Crystal record: Ag2PdF3Br (Amm2)

Ag2PdF3Br was modelled from K2PdF3Br (Amm2; itself a constructed crystal) by replacing K by Ag.

The geometry is from PBEsol (our DFT code, 420 eV cutoff) under symmetry constraints. Single-point runs followed with the hybrid HSE06 (our DFT code). Values from r2SCAN (our DFT code) follow a separate relaxation.

Computing times, on virtual CPUs of a shared AMD EPYC server
Method | k-points | One run
PBEsol (our DFT code) | 11×6×6 | 58 s on 1 CPU
r2SCAN (our DFT code) | 11×6×6 | 41 s on 1 CPU
OFR2 (VASP) | 11×6×6 | not given
DD-RSH-CAM (VASP) | 6×4×4 | not given
HSE06 (our DFT code) | 10×6×6 | 65 s on 6 CPUs
PBEsol+DMFT (w2dynamics) | 10×6×6 | not given
One run is the wall time to compute the 7-atom cell from scratch, at fixed geometry with those k-points, plus any analysis of its bands, orbitals and charges, which differs between methods. One run of DD-RSH-CAM (VASP) leaves out the run for its permittivity. DMFT's k-points and times are for primitive cells, which can have fewer atoms, and one run covers its bands and all the iterations of its loop.

The cell's proportions changed by 75% as it relaxed. A machine-learned potential finds that this structure, once disturbed, distorts and gains at least 38 meV per atom. The formation energy's elemental references include the Br2 molecule.

The crystal is orthorhombic, Amm2 (No. 38), with a = 3.555 Å, b = 7.032 Å, c = 9.699 Å. Its sites are F 2b (1/2, 0, 0.081), 4e (1/2, 0.280, 0.296); Ag 4d (0, 0.293, 0.472); Br 2b (1/2, 0, 0.538); Pd 2b (1/2, 0, 0.293).

Property | Method and value
Band gap (eV) | PBEsol gives 0.42, HSE06 gives 1.99, r2SCAN gives 0.82
Formation energy (eV/atom) | PBEsol gives −0.803, r2SCAN gives −1.028
Volume per atom (Å³) | PBEsol gives 17.32, r2SCAN gives 17.90
Harmonic-mean electron mass (m_e) | PBEsol gives 0.797, HSE06 gives 0.795, r2SCAN gives 0.897
Highest TO phonon at Γ (cm⁻¹) | PBEsol gives 503, r2SCAN gives 504

In PBEsol the gap is indirect; the valence edge is mainly Br p and Ag d. The hybrid DD-RSH-CAM in the program VASP disagrees on the band gap, giving 3.53 eV. Local-orbital AM05 in the program SIESTA has no result, as it relaxes the crystal to another structure. The machine-learned potential SevenNet-0 has no result, as it relaxes the crystal to another structure. Dynamical mean-field theory (PBEsol+DMFT in w2dynamics; U = 5.2 eV and J = 0.7 eV on Pd d; a static U of 3 eV on Br p and 12 eV on F p) describes the paramagnet at 600 K. Such results depend on U and J, and a gap is typically 0.6 eV off. The paramagnet is an insulator, whose states are 9% Pd d just below the gap and 59% just above. It has a gap of about 0.2 eV and no large unscreened d moment.

At 0 K, PBEsol finds it unstable, with imaginary vibration at the zone centre (down to 35i cm⁻¹).